Relaxed surfaces of Cu2Ge3O8 (C2/m)

Miller indices refer to the conventional cell with roughly a = 9.9 Å, b = 5.7 Å, c = 5.0 Å, beta = 101.2°. A slab's termination, or an adsorbate's site, needn't be the most stable one. Unless it was free, the lattice is the bulk crystal's, which may come from another functional.

A (100) slab (12 Cu, 18 Ge and 48 O atoms), relaxed in r2SCAN:
78
Lattice="4.9564 0 0 0.0038 11.2603 0 0 0 27.9467" pbc="T T F"
Cu 4.072 5.61 7.761
Cu 4.073 11.24 7.761
O 3.111 1.5 8.124
O 3.109 4.093 8.119
O 0.945 5.618 8.114
O 3.113 7.13 8.124
O 3.111 9.723 8.119
O 0.947 11.248 8.115
O 0.693 2.8 8.255
O 0.695 8.431 8.255
Ge 4.01 2.797 9.114
Ge 4.012 8.427 9.114
Ge 1.572 1.35 9.225
Ge 1.574 4.25 9.22
Ge 1.574 6.98 9.225
Ge 1.576 9.88 9.22
O 2.416 2.8 10.145
O 2.418 8.43 10.145
O 2.238 5.613 10.243
O 2.24 11.243 10.243
O 4.898 1.518 10.283
O 4.896 4.088 10.274
O 4.9 7.148 10.283
O 4.898 9.718 10.274
Cu 4.103 5.613 11.284
Cu 4.105 11.243 11.284
Cu 4.875 2.818 11.851
Cu 4.876 8.448 11.851
O 4.083 1.276 12.842
O 4.084 6.906 12.842
O 4.085 4.348 12.851
O 4.087 9.978 12.851
O 1.738 2.817 12.974
O 1.74 8.447 12.974
O 1.617 0 13.056
O 1.619 5.63 13.056
Ge 0 0 13.973
Ge 2.481 1.474 13.968
Ge 2.477 4.156 13.978
Ge 0.002 5.63 13.973
Ge 2.483 7.104 13.968
Ge 2.479 9.786 13.978
O 3.339 0 14.89
O 3.341 5.63 14.89
O 3.22 2.813 14.973
O 3.222 8.443 14.973
O 0.873 1.282 15.096
O 0.876 4.354 15.104
O 0.875 6.912 15.096
O 0.878 9.984 15.104
Cu 0.084 2.813 16.096
Cu 0.086 8.443 16.096
Cu 0.856 0.017 16.663
Cu 0.857 5.647 16.663
O 2.72 0.017 17.704
O 0.062 1.542 17.672
O 0.06 4.112 17.664
O 2.722 5.647 17.704
O 0.064 7.172 17.672
O 0.062 9.742 17.664
O 2.542 2.83 17.802
O 2.544 8.46 17.802
Ge 3.384 1.38 18.727
Ge 3.387 4.28 18.722
Ge 3.386 7.01 18.727
Ge 3.388 9.911 18.722
Ge 0.948 2.833 18.833
Ge 0.95 8.463 18.833
O 4.265 2.83 19.692
O 4.267 8.46 19.692
O 4.013 0.012 19.832
O 1.85 1.538 19.828
O 1.847 4.13 19.822
O 4.015 5.643 19.832
O 1.852 7.168 19.828
O 1.849 9.76 19.822
Cu 0.887 0.02 20.186
Cu 0.889 5.65 20.186

A (31-1) slab (16 Cu, 24 Ge and 64 O atoms), relaxed in r2SCAN:
104
Lattice="9.7707 0 0 -0.9402 10.5075 0 0 0 24.1715" pbc="T T F"
O 2.615 3.606 7.074
O 7.03 8.86 7.074
O 6.692 0.742 7.584
O 0.301 2.166 7.583
O 1.336 5.996 7.584
O 4.716 7.42 7.583
Ge 0.96 3.853 7.744
O 9.089 4.618 7.74
Ge 5.376 9.107 7.744
O 3.734 9.872 7.74
Cu 8.292 1.616 7.973
Cu 2.936 6.87 7.973
Ge 5.052 1.04 8.241
Ge -0.303 6.294 8.241
O 5.183 2.904 8.312
O -0.173 8.158 8.312
Cu 1.324 0.838 8.535
Cu 5.739 6.092 8.535
O 3.185 1.475 8.728
Ge 3.385 3.454 8.712
O 7.6 6.728 8.728
Ge 7.801 8.708 8.712
O 9.317 0.036 8.928
O 3.962 5.29 8.928
O 1.693 3.776 9.404
O 6.108 9.029 9.404
O 7.657 2.572 9.656
O 2.302 7.825 9.656
O 5.356 1.041 10.081
O 6.161 4.875 10.112
O 0 6.295 10.081
O 0.805 10.129 10.112
Ge 5.927 2.934 10.163
Ge 0.571 8.188 10.163
Cu 3.462 0.487 10.513
Cu 7.877 5.741 10.513
O 4.143 3.409 10.581
O 8.558 8.663 10.581
Ge 4.381 5.237 10.776
Ge 8.796 10.491 10.776
O 0.284 1.819 10.971
Cu 0.945 4.813 11.045
O 4.7 7.073 10.972
Cu 5.36 10.067 11.045
O 8.015 0.444 11.431
Ge 8.272 2.401 11.396
O 2.659 5.698 11.431
Ge 2.916 7.655 11.396
O 8.845 4.261 11.532
O 3.49 9.514 11.532
O 6.554 2.779 11.874
O 1.199 8.033 11.874
O 2.735 1.408 12.297
O 7.15 6.661 12.297
O 4.859 5.18 12.64
O -0.496 10.434 12.64
O 1.274 3.743 12.741
O 5.69 8.996 12.741
Ge 1.017 1.786 12.776
Ge 5.433 7.039 12.776
Cu 2.989 4.627 13.127
Cu 7.404 9.881 13.127
O 9.005 2.368 13.2
O 3.649 7.622 13.2
Ge 9.323 4.204 13.395
Ge 3.968 9.457 13.395
O 5.146 0.778 13.59
O -0.209 6.032 13.59
Cu 5.828 3.699 13.658
Cu 0.472 8.953 13.658
Ge 3.363 1.253 14.009
Ge 7.778 6.506 14.009
O 3.934 3.146 14.091
O 7.544 4.566 14.059
O 8.349 8.399 14.091
O 2.188 9.819 14.059
O 1.632 1.615 14.515
O 6.047 6.869 14.515
O 7.596 0.411 14.767
O 2.241 5.665 14.767
O -0.028 4.151 15.244
O 4.387 9.405 15.244
O 6.104 2.712 15.444
O 0.749 7.966 15.444
Ge 5.904 0.733 15.46
Ge 0.548 5.987 15.46
Cu 7.965 3.348 15.636
Cu 2.61 8.602 15.636
O 4.107 1.283 15.86
Ge 4.237 3.147 15.93
O 8.522 6.537 15.86
Ge 8.652 8.401 15.93
Cu 0.998 2.571 16.199
Cu 5.413 7.824 16.199
Ge 8.329 0.334 16.427
O 4.615 4.822 16.432
Ge 2.973 5.587 16.427
O -0.74 10.076 16.432
O 8.988 2.021 16.588
O 2.598 3.445 16.588
O 3.633 7.275 16.588
O 7.013 8.699 16.588
O 6.674 0.581 17.098
O 1.319 5.835 17.098

A (111) slab (16 Cu, 24 Ge and 64 O atoms), relaxed in r2SCAN:
104
Lattice="5.6364 0 0 -1.7017 14.4793 0 0 0 26.9965" pbc="T T F"
O 4.157 1.09 7.081
O 0.488 8.33 7.081
O 0.597 5.437 7.867
O 3.839 7.11 7.942
O 2.564 12.677 7.867
O 0.17 14.35 7.942
Ge 4.143 2.496 8.106
Ge 0.474 9.735 8.106
Cu 2.53 5.789 8.238
Cu -1.139 13.028 8.238
O 3.774 4.23 8.27
O 0.105 11.47 8.27
Ge -0.05 7.101 8.362
Ge 1.918 14.34 8.362
O 0.162 2.812 8.639
O 2.129 10.052 8.639
Ge -0.184 4.487 9.288
Ge 1.783 11.727 9.288
Cu 1.274 1.084 9.355
O 3.184 1.653 9.371
O 1.66 7.178 9.38
Cu 3.242 8.324 9.355
O -0.485 8.892 9.371
O 3.628 14.417 9.38
O -0.521 6.189 10.037
O 1.446 13.428 10.037
O 1.401 4.576 10.362
O 3.368 11.816 10.362
O 4.718 3.694 10.997
O 1.049 10.934 10.997
Ge 1.082 6.398 11.061
Ge 3.05 13.637 11.061
O 1.26 1.883 11.193
Cu 3.23 2.337 11.221
O 3.228 9.123 11.193
Cu -0.439 9.577 11.221
Ge 0.793 3.616 11.847
Ge 2.761 10.855 11.847
O 4.453 0.767 11.869
O 2.742 6.476 11.857
O 0.784 8.007 11.869
O -0.927 13.716 11.857
Cu 4 4.898 12.532
O 0.318 5.336 12.538
Cu 0.331 12.138 12.532
O 2.286 12.576 12.538
Ge 0.473 0.857 12.648
Ge 2.441 8.097 12.648
O 2.538 3.548 12.656
O -1.131 10.788 12.656
O 0.277 2.658 13.36
O 2.244 9.897 13.361
O 2.138 0.958 13.636
O 4.106 8.197 13.636
O 5.513 0.067 14.341
Ge 1.942 2.759 14.349
O 1.844 7.307 14.341
Ge 3.909 9.998 14.349
O 4.064 5.519 14.458
Cu 0.382 5.957 14.464
O 0.395 12.759 14.458
Cu 2.35 13.197 14.464
Ge 1.622 0 15.15
O 3.599 2.848 15.128
O 1.64 4.379 15.14
Ge 3.589 7.24 15.15
O -0.07 10.088 15.128
O 3.608 11.619 15.14
Cu 4.822 1.278 15.775
O 1.155 1.732 15.803
Cu 1.152 8.518 15.775
O 3.122 8.972 15.804
Ge 3.3 4.458 15.935
Ge -0.369 11.697 15.935
O -0.335 7.161 15.999
O 1.632 14.401 15.999
O 2.982 6.279 16.635
O -0.688 13.519 16.634
O 4.904 4.667 16.959
O 1.235 11.906 16.959
O 4.867 1.963 17.625
Cu 1.141 2.532 17.641
O 2.722 3.678 17.617
O 1.198 9.203 17.625
Cu 3.108 9.771 17.642
O -0.947 10.917 17.617
Ge 4.567 6.368 17.709
Ge 0.897 13.608 17.709
O 2.253 0.804 18.357
O 4.221 8.043 18.357
Ge 4.432 3.755 18.635
Ge 0.763 10.994 18.635
O 0.609 6.625 18.726
O 2.576 13.865 18.726
Cu 1.853 5.067 18.758
Cu 3.82 12.306 18.758
Ge 3.909 1.12 18.89
Ge 0.24 8.36 18.89
O 0.543 3.745 19.055
O 3.785 5.418 19.13
O 2.51 10.985 19.055
O 0.116 12.658 19.13
O 3.895 2.526 19.915
O 0.226 9.765 19.915
